Relaxed structures from a DFT study of these cases:
- (cyclopentadienyl)indium adsorbed on bare Mo(110)
- the reaction InCp → In* + C5H5* (InCp = (cyclopentadienyl)indium) on bare Mo(110)
- the reaction InCp → C5H4In* + H* (by C-H scission; InCp = (cyclopentadienyl)indium) on bare Mo(110)

They can include metastable forms and reference structures, such as a clean host or a free molecule. Learned potentials proposed many of the starting structures, and made any amorphous part.

A slab (C5H5InMo64), relaxed in r2SCAN+rVV10 with the first 32 atoms held:
75
Lattice="10.8912 0 0 -3.6304 10.2683 0 0 0 25" pbc="T T F"
Mo 0.908 1.284 6
Mo 3.63 1.284 6
Mo 6.353 1.284 6
Mo 9.076 1.284 6
Mo 0 3.851 6
Mo 2.723 3.851 6
Mo 5.446 3.851 6
Mo 8.168 3.851 6
Mo -0.908 6.418 6
Mo 1.815 6.418 6
Mo 4.538 6.418 6
Mo 7.261 6.418 6
Mo -1.815 8.985 6
Mo 0.908 8.985 6
Mo 3.63 8.985 6
Mo 6.353 8.985 6
Mo 0 0 8.223
Mo 2.723 0 8.223
Mo 5.446 0 8.223
Mo 8.168 0 8.223
Mo -0.908 2.567 8.223
Mo 1.815 2.567 8.223
Mo 4.538 2.567 8.223
Mo 7.261 2.567 8.223
Mo -1.815 5.134 8.223
Mo 0.908 5.134 8.223
Mo 3.63 5.134 8.223
Mo 6.353 5.134 8.223
Mo -2.723 7.701 8.223
Mo 0 7.701 8.223
Mo 2.723 7.701 8.223
Mo 5.446 7.701 8.223
Mo 0.908 1.283 10.446
Mo 6.364 1.287 10.447
Mo -0.007 3.841 10.432
Mo 2.722 3.842 10.446
Mo -0.906 6.406 10.442
Mo 4.549 6.413 10.45
Mo 3.629 9.007 10.439
Mo 6.355 8.986 10.449
Mo 3.647 1.275 10.46
Mo 9.077 1.283 10.453
Mo 5.44 3.854 10.456
Mo 8.164 3.852 10.46
Mo 1.801 6.429 10.456
Mo 7.262 6.416 10.455
Mo -1.799 8.967 10.467
Mo 0.899 8.993 10.464
Mo 2.774 7.751 12.521
Mo 2.678 0.03 12.588
Mo 10.883 0.005 12.592
Mo -0.9 2.562 12.574
Mo 1.82 2.566 12.59
Mo 4.545 2.585 12.559
Mo 7.261 2.561 12.585
Mo 0.859 5.106 12.572
Mo 3.662 5.122 12.643
Mo 6.359 5.131 12.599
Mo 9.072 5.141 12.597
Mo 5.456 7.694 12.592
Mo 8.163 7.685 12.564
Mo 4.55 10.266 12.584
Mo 1.839 10.225 12.723
Mo 0.034 7.685 12.773
C 0.105 9.516 14.505
H -0.798 10.214 14.595
In 2.088 6.228 14.82
H 5.295 0.802 15.07
C -0.094 8.192 15.101
C 1.37 10.022 15.066
H -1.088 7.8 15.284
C 1.849 9.094 15.997
C 0.984 7.982 16.06
H 2.738 9.228 16.599
H 0.886 7.35 16.936

A slab (C5H5InMo64), relaxed in r2SCAN+rVV10 with the first 32 atoms held:
75
Lattice="10.8912 0 0 -3.6304 10.2683 0 0 0 25" pbc="T T F"
Mo 0.908 1.284 6
Mo 3.63 1.284 6
Mo 6.353 1.284 6
Mo 9.076 1.284 6
Mo 0 3.851 6
Mo 2.723 3.851 6
Mo 5.446 3.851 6
Mo 8.168 3.851 6
Mo -0.908 6.418 6
Mo 1.815 6.418 6
Mo 4.538 6.418 6
Mo 7.261 6.418 6
Mo -1.815 8.985 6
Mo 0.908 8.985 6
Mo 3.63 8.985 6
Mo 6.353 8.985 6
Mo 0 0 8.223
Mo 2.723 0 8.223
Mo 5.446 0 8.223
Mo 8.168 0 8.223
Mo -0.908 2.567 8.223
Mo 1.815 2.567 8.223
Mo 4.538 2.567 8.223
Mo 7.261 2.567 8.223
Mo -1.815 5.134 8.223
Mo 0.908 5.134 8.223
Mo 3.63 5.134 8.223
Mo 6.353 5.134 8.223
Mo -2.723 7.701 8.223
Mo 0 7.701 8.223
Mo 2.723 7.701 8.223
Mo 5.446 7.701 8.223
Mo 5.449 3.85 10.432
Mo 1.807 6.394 10.424
Mo 4.536 6.416 10.439
Mo -1.815 8.985 10.442
Mo 3.624 8.974 10.443
Mo 0.911 1.281 10.467
Mo 3.647 1.272 10.457
Mo 6.367 1.27 10.461
Mo 9.074 1.298 10.451
Mo -0.002 3.847 10.458
Mo 2.719 3.844 10.452
Mo 8.172 3.86 10.453
Mo -0.907 6.42 10.464
Mo 7.249 6.43 10.455
Mo 0.902 8.977 10.452
Mo 6.343 8.998 10.469
Mo 0.049 0.005 12.57
Mo 4.519 2.529 12.583
Mo -0.898 2.586 12.577
Mo 1.801 2.578 12.598
Mo 7.252 2.636 12.596
Mo -1.795 5.131 12.597
Mo 0.919 5.144 12.572
Mo 3.645 5.101 12.592
Mo 6.375 5.197 12.587
Mo -2.714 7.716 12.578
Mo -0.026 7.714 12.575
Mo 2.742 7.706 12.589
Mo -0.888 10.257 12.585
Mo 8.188 0.039 12.689
Mo 5.402 7.718 12.693
Mo 1.828 10.22 12.691
C 3.859 7.955 14.633
C 2.623 8.8 14.638
C 3.081 10.198 14.738
In 5.417 3.897 14.833
C 5 8.884 14.756
C 4.506 10.223 14.932
H 6.084 0.73 15.12
H 3.864 7.025 15.192
H 1.774 8.473 15.23
H 5.96 8.582 15.164
H 8.682 0.76 15.402

A slab (C5H5InMo64), relaxed in r2SCAN+rVV10 with the first 32 atoms held:
75
Lattice="10.8912 0 0 -3.6304 10.2683 0 0 0 25" pbc="T T F"
Mo 0.908 1.284 6
Mo 3.63 1.284 6
Mo 6.353 1.284 6
Mo 9.076 1.284 6
Mo 0 3.851 6
Mo 2.723 3.851 6
Mo 5.446 3.851 6
Mo 8.168 3.851 6
Mo -0.908 6.418 6
Mo 1.815 6.418 6
Mo 4.538 6.418 6
Mo 7.261 6.418 6
Mo -1.815 8.985 6
Mo 0.908 8.985 6
Mo 3.63 8.985 6
Mo 6.353 8.985 6
Mo 0 0 8.223
Mo 2.723 0 8.223
Mo 5.446 0 8.223
Mo 8.168 0 8.223
Mo -0.908 2.567 8.223
Mo 1.815 2.567 8.223
Mo 4.538 2.567 8.223
Mo 7.261 2.567 8.223
Mo -1.815 5.134 8.223
Mo 0.908 5.134 8.223
Mo 3.63 5.134 8.223
Mo 6.353 5.134 8.223
Mo -2.723 7.701 8.223
Mo 0 7.701 8.223
Mo 2.723 7.701 8.223
Mo 5.446 7.701 8.223
Mo 3.638 1.286 10.446
Mo 5.445 3.85 10.446
Mo 0.011 3.852 10.442
Mo 2.729 3.861 10.433
Mo -1.806 8.975 10.45
Mo 3.631 8.974 10.447
Mo 6.332 8.98 10.438
Mo 0.894 1.292 10.454
Mo 6.367 1.271 10.46
Mo 9.065 1.289 10.464
Mo 8.19 3.841 10.467
Mo -0.907 6.416 10.454
Mo 1.812 6.421 10.461
Mo 4.539 6.417 10.453
Mo 7.26 6.415 10.45
Mo 0.903 8.988 10.456
Mo 7.232 10.204 12.519
Mo 1.826 2.625 12.571
Mo 4.54 2.562 12.589
Mo 7.217 2.599 12.588
Mo -1.802 5.143 12.564
Mo 0.899 5.136 12.598
Mo 3.638 5.129 12.574
Mo 6.345 5.139 12.592
Mo -2.715 7.693 12.592
Mo 0.004 7.696 12.599
Mo 2.727 7.7 12.586
Mo 5.453 7.691 12.585
Mo -0.885 10.238 12.646
Mo 1.801 10.256 12.559
Mo 4.585 10.257 12.722
Mo -0.882 2.537 12.772
C 8.307 1.868 14.508
H 7.351 2.488 14.597
In 1.175 1.098 14.816
C 8.245 0.506 15.065
C 9.491 2.49 15.106
H 3.718 10.156 15.071
H 9.535 3.557 15.291
C 9.28 0.354 15.994
C 10.045 1.538 16.061
H 5.816 9.737 16.593
H -0.279 1.833 16.938

A slab (C5H5InMo64), relaxed in r2SCAN+rVV10 with the first 32 atoms held:
75
Lattice="10.8912 0 0 -3.6304 10.2683 0 0 0 25" pbc="T T F"
Mo 0.908 1.284 6
Mo 3.63 1.284 6
Mo 6.353 1.284 6
Mo 9.076 1.284 6
Mo 0 3.851 6
Mo 2.723 3.851 6
Mo 5.446 3.851 6
Mo 8.168 3.851 6
Mo -0.908 6.418 6
Mo 1.815 6.418 6
Mo 4.538 6.418 6
Mo 7.261 6.418 6
Mo -1.815 8.985 6
Mo 0.908 8.985 6
Mo 3.63 8.985 6
Mo 6.353 8.985 6
Mo 0 0 8.223
Mo 2.723 0 8.223
Mo 5.446 0 8.223
Mo 8.168 0 8.223
Mo -0.908 2.567 8.223
Mo 1.815 2.567 8.223
Mo 4.538 2.567 8.223
Mo 7.261 2.567 8.223
Mo -1.815 5.134 8.223
Mo 0.908 5.134 8.223
Mo 3.63 5.134 8.223
Mo 6.353 5.134 8.223
Mo -2.723 7.701 8.223
Mo 0 7.701 8.223
Mo 2.723 7.701 8.223
Mo 5.446 7.701 8.223
Mo 0.894 1.265 10.426
Mo 3.631 1.273 10.442
Mo -0.01 3.848 10.442
Mo 2.716 3.84 10.436
Mo 8.166 3.852 10.433
Mo 4.546 6.429 10.444
Mo 0.909 8.982 10.433
Mo 6.338 1.296 10.46
Mo 9.071 1.287 10.46
Mo 5.429 3.86 10.467
Mo -0.89 6.407 10.459
Mo 1.829 6.406 10.467
Mo 7.268 6.414 10.461
Mo -1.811 8.981 10.46
Mo 3.624 8.99 10.461
Mo 6.352 8.983 10.464
Mo 0.004 0.006 12.579
Mo 5.433 0.021 12.592
Mo 8.177 -0.001 12.597
Mo 1.825 2.581 12.578
Mo 7.272 2.583 12.586
Mo 9.943 2.579 12.562
Mo -1.791 5.129 12.592
Mo 6.413 5.147 12.56
Mo -2.726 7.709 12.597
Mo 0.012 7.717 12.586
Mo 5.464 7.728 12.583
Mo 2.716 7.762 12.559
Mo -0.882 10.234 12.562
Mo 4.509 2.567 12.688
Mo 0.917 5.107 12.689
Mo 3.661 5.178 12.691
C 2.897 2.79 14.651
C 1.666 3.661 14.651
C 4.073 3.71 14.723
C 2.141 5.076 14.723
C 3.595 5.083 14.929
H 5.039 3.394 15.114
H 1.522 5.882 15.114
H 2.891 1.83 15.161
H 0.763 3.334 15.161
H 4.175 5.903 15.327
In 2.788 3.941 17.092

A slab (C5H5InMo64), relaxed in r2SCAN+rVV10 with the first 32 atoms held:
75
Lattice="10.8912 0 0 -3.6304 10.2683 0 0 0 25" pbc="T T F"
Mo 0.908 1.284 6
Mo 3.63 1.284 6
Mo 6.353 1.284 6
Mo 9.076 1.284 6
Mo 0 3.851 6
Mo 2.723 3.851 6
Mo 5.446 3.851 6
Mo 8.168 3.851 6
Mo -0.908 6.418 6
Mo 1.815 6.418 6
Mo 4.538 6.418 6
Mo 7.261 6.418 6
Mo -1.815 8.985 6
Mo 0.908 8.985 6
Mo 3.63 8.985 6
Mo 6.353 8.985 6
Mo 0 0 8.223
Mo 2.723 0 8.223
Mo 5.446 0 8.223
Mo 8.168 0 8.223
Mo -0.908 2.567 8.223
Mo 1.815 2.567 8.223
Mo 4.538 2.567 8.223
Mo 7.261 2.567 8.223
Mo -1.815 5.134 8.223
Mo 0.908 5.134 8.223
Mo 3.63 5.134 8.223
Mo 6.353 5.134 8.223
Mo -2.723 7.701 8.223
Mo 0 7.701 8.223
Mo 2.723 7.701 8.223
Mo 5.446 7.701 8.223
Mo 2.717 3.841 10.44
Mo 5.451 3.843 10.448
Mo 4.539 6.418 10.445
Mo 7.27 6.414 10.448
Mo 3.624 8.992 10.45
Mo 6.36 8.993 10.441
Mo 0.907 1.284 10.457
Mo 3.633 1.28 10.457
Mo 6.353 1.284 10.452
Mo 9.073 1.286 10.457
Mo -0.004 3.853 10.457
Mo 8.163 3.854 10.46
Mo -0.907 6.418 10.452
Mo 1.807 6.421 10.45
Mo -1.811 8.983 10.456
Mo 0.914 8.98 10.459
Mo 2.721 0.001 12.593
Mo 5.442 0.002 12.595
Mo 8.154 0.006 12.594
Mo -0.904 2.564 12.594
Mo 1.817 2.569 12.578
Mo 4.553 2.56 12.594
Mo 7.264 2.566 12.596
Mo -1.813 5.131 12.596
Mo 0.896 5.145 12.594
Mo 3.622 5.116 12.565
Mo 6.357 5.132 12.622
Mo -2.713 7.691 12.595
Mo -0.002 7.703 12.595
Mo 2.718 7.705 12.625
Mo 5.46 7.715 12.566
Mo 7.26 10.266 12.578
In 4.496 6.432 14.917
H 3.019 8.64 16.883
H 1.986 6.168 16.998
C 3.577 7.724 17.005
C 3.034 6.422 17.061
C 4.989 7.62 17.092
H 5.691 8.44 17.081
C 4.106 5.498 17.188
C 5.322 6.241 17.214
H 4.017 4.426 17.274
H 6.314 5.832 17.335

A slab (C5H5InMo64), relaxed in r2SCAN+rVV10 with the first 32 atoms held:
75
Lattice="10.8912 0 0 -3.6304 10.2683 0 0 0 25" pbc="T T F"
Mo 0.908 1.284 6
Mo 3.63 1.284 6
Mo 6.353 1.284 6
Mo 9.076 1.284 6
Mo 0 3.851 6
Mo 2.723 3.851 6
Mo 5.446 3.851 6
Mo 8.168 3.851 6
Mo -0.908 6.418 6
Mo 1.815 6.418 6
Mo 4.538 6.418 6
Mo 7.261 6.418 6
Mo -1.815 8.985 6
Mo 0.908 8.985 6
Mo 3.63 8.985 6
Mo 6.353 8.985 6
Mo 0 0 8.223
Mo 2.723 0 8.223
Mo 5.446 0 8.223
Mo 8.168 0 8.223
Mo -0.908 2.567 8.223
Mo 1.815 2.567 8.223
Mo 4.538 2.567 8.223
Mo 7.261 2.567 8.223
Mo -1.815 5.134 8.223
Mo 0.908 5.134 8.223
Mo 3.63 5.134 8.223
Mo 6.353 5.134 8.223
Mo -2.723 7.701 8.223
Mo 0 7.701 8.223
Mo 2.723 7.701 8.223
Mo 5.446 7.701 8.223
Mo 2.722 3.848 10.447
Mo 8.161 3.852 10.445
Mo 4.549 6.433 10.432
Mo 0.911 8.978 10.446
Mo 6.362 8.997 10.441
Mo 0.899 1.271 10.457
Mo 3.644 1.277 10.453
Mo 6.339 1.291 10.457
Mo 9.066 1.291 10.459
Mo -0.011 3.862 10.454
Mo 5.436 3.859 10.466
Mo -0.896 6.407 10.456
Mo 1.826 6.412 10.465
Mo 7.268 6.409 10.456
Mo -1.804 8.979 10.458
Mo 3.619 8.989 10.456
Mo 1.761 2.49 12.506
Mo 5.429 0.001 12.598
Mo 8.162 0.024 12.59
Mo 7.238 2.575 12.599
Mo 9.953 2.575 12.588
Mo -1.808 5.119 12.598
Mo 3.585 5.069 12.619
Mo 6.391 5.132 12.6
Mo -2.697 7.703 12.59
Mo 0.015 7.681 12.599
Mo 2.709 7.736 12.6
Mo 5.455 7.714 12.576
Mo -0.889 10.242 12.588
Mo 7.246 10.247 12.577
Mo 4.547 2.567 12.677
Mo 0.906 5.143 12.677
H 3.435 2.602 14.431
H 1.308 4.101 14.428
C 3.556 3.733 14.594
C 2.333 4.595 14.594
In 4.803 6.785 14.97
C 4.32 4.121 15.742
C 2.439 5.444 15.742
H 5.245 3.653 16.048
H 1.688 6.159 16.046
C 3.64 5.152 16.43
H 3.933 5.569 17.386

A slab (C5H5InMo64), relaxed in r2SCAN+rVV10 with the first 32 atoms held:
75
Lattice="10.8912 0 0 -3.6304 10.2683 0 0 0 25" pbc="T T F"
Mo 0.908 1.284 6
Mo 3.63 1.284 6
Mo 6.353 1.284 6
Mo 9.076 1.284 6
Mo 0 3.851 6
Mo 2.723 3.851 6
Mo 5.446 3.851 6
Mo 8.168 3.851 6
Mo -0.908 6.418 6
Mo 1.815 6.418 6
Mo 4.538 6.418 6
Mo 7.261 6.418 6
Mo -1.815 8.985 6
Mo 0.908 8.985 6
Mo 3.63 8.985 6
Mo 6.353 8.985 6
Mo 0 0 8.223
Mo 2.723 0 8.223
Mo 5.446 0 8.223
Mo 8.168 0 8.223
Mo -0.908 2.567 8.223
Mo 1.815 2.567 8.223
Mo 4.538 2.567 8.223
Mo 7.261 2.567 8.223
Mo -1.815 5.134 8.223
Mo 0.908 5.134 8.223
Mo 3.63 5.134 8.223
Mo 6.353 5.134 8.223
Mo -2.723 7.701 8.223
Mo 0 7.701 8.223
Mo 2.723 7.701 8.223
Mo 5.446 7.701 8.223
Mo 0.879 1.256 10.428
Mo 6.351 1.29 10.446
Mo 4.552 6.434 10.427
Mo 0.909 8.981 10.438
Mo 6.356 8.981 10.438
Mo 3.624 1.288 10.461
Mo 9.069 1.294 10.459
Mo 0.001 3.842 10.475
Mo 2.718 3.844 10.451
Mo 5.439 3.853 10.466
Mo 8.161 3.856 10.452
Mo -0.899 6.405 10.454
Mo 1.819 6.417 10.455
Mo 7.266 6.418 10.451
Mo -1.808 8.978 10.455
Mo 3.632 8.991 10.451
Mo 5.436 0.001 12.58
Mo 8.158 0.028 12.583
Mo 1.82 2.486 12.643
Mo -0.909 2.59 12.604
Mo 7.243 2.579 12.589
Mo 3.564 5.077 12.589
Mo 6.365 5.142 12.618
Mo 9.075 5.13 12.597
Mo -2.705 7.708 12.587
Mo 0.03 7.686 12.599
Mo 5.446 7.701 12.6
Mo 2.725 7.752 12.592
Mo -0.869 10.244 12.58
Mo -3.627 10.256 12.584
Mo 4.563 2.554 12.661
Mo 0.889 5.215 12.675
H 0.352 1.657 13.723
C 3.042 3.305 14.23
C 2.454 4.629 14.564
H 1.317 4.71 14.595
In 4.627 6.557 14.901
C 3.924 2.973 15.318
H 4.493 2.052 15.397
C 3.028 5.021 15.87
C 3.897 3.974 16.279
H 2.518 5.685 16.56
H 4.466 3.974 17.2
